Relaxed point defects in TlTb5Te4 (I4/m)

Each is one defect in a periodic cell, named by the atoms that it adds and removes. Nearby atoms may have rearranged, and its site needn't be the most stable one. Unless it was free, the lattice is the bulk crystal's, which may come from another functional.

One interstitial Ge atom (GeTb35Te28Tl7), relaxed in r2SCAN+rVV10 with the lattice free:
71
Lattice="-0.0357 -9.7722 -0.0365 9.8145 0.0361 -0.0172 14.6317 -14.522 21.5537" pbc="T T T"
Tl 9.748 -9.662 -0.045
Te 3.913 -7.73 -0.022
Tb 0.901 -6.859 -0.012
Te 7.839 -5.718 -0.032
Te 1.914 -3.867 0.017
Tb 8.846 -2.738 -0.011
Te 5.839 -1.837 0.016
Tb 4.874 -4.782 0.086
Tb 2.823 -0.85 0.055
Tb 9.761 -9.674 3.025
Te 6.802 -8.735 3.027
Te 10.729 -6.712 3.036
Tb 5.818 -11.726 3.056
Te 2.918 -10.639 3.076
Tb 3.909 -7.643 3.061
Tb 7.735 -5.752 3.057
Tl 4.882 -4.796 3.119
Tb 11.842 -3.815 3.071
Te 8.843 -2.858 3.069
Te 11.699 -13.619 6.105
Tb 8.803 -12.522 6.113
Te 5.805 -11.619 6.124
Tb 12.621 -10.623 6.125
Tl 9.772 -9.679 6.087
Tb 6.924 -8.727 6.103
Te 13.741 -7.732 6.112
Tb 10.74 -6.835 6.104
Te 7.848 -5.736 6.143
Tb 4.888 -4.807 6.175
Tb 9.781 -9.692 9.137
Tb 7.702 -15.542 9.196
Tl 14.668 -14.559 9.187
Tb 11.822 -13.599 9.176
Te 8.82 -12.653 9.187
Tb 15.641 -11.715 9.186
Te 12.745 -10.614 9.19
Te 6.819 -8.758 9.175
Tb 13.737 -7.625 9.179
Te 10.738 -6.722 9.178
Te 13.724 -17.521 12.218
Tb 10.718 -16.634 12.2
Tl 9.785 -9.701 12.181
Tb 16.753 -8.735 12.222
Te 17.641 -15.509 12.302
Tb 14.694 -14.572 12.261
Te 11.726 -13.626 12.253
Tb 8.82 -12.55 12.261
Te 15.633 -11.627 12.255
Tb 12.643 -10.64 12.255
Tb 19.572 -19.513 15.144
Te 16.435 -18.655 15.185
Te 10.903 -16.406 15.189
Tb 13.724 -17.399 15.319
Tb 11.897 -13.58 15.345
Tb 15.629 -11.774 15.347
Tl 14.725 -14.593 15.371
Te 18.644 -12.691 15.358
Te 12.747 -10.606 15.364
Tb 17.583 -15.678 15.481
Ge 18.699 -17.683 17.017
Te 15.587 -21.304 18.425
Tb 12.661 -20.33 18.445
Te 21.504 -13.425 18.438
Tb 16.513 -18.373 18.506
Te 13.625 -17.409 18.451
Tb 20.573 -16.338 18.501
Tb 14.621 -14.468 18.455
Tb 18.564 -12.464 18.467
Tl 19.617 -19.472 18.609
Te 17.521 -15.283 18.631
Tb 21.544 -23.238 21.502
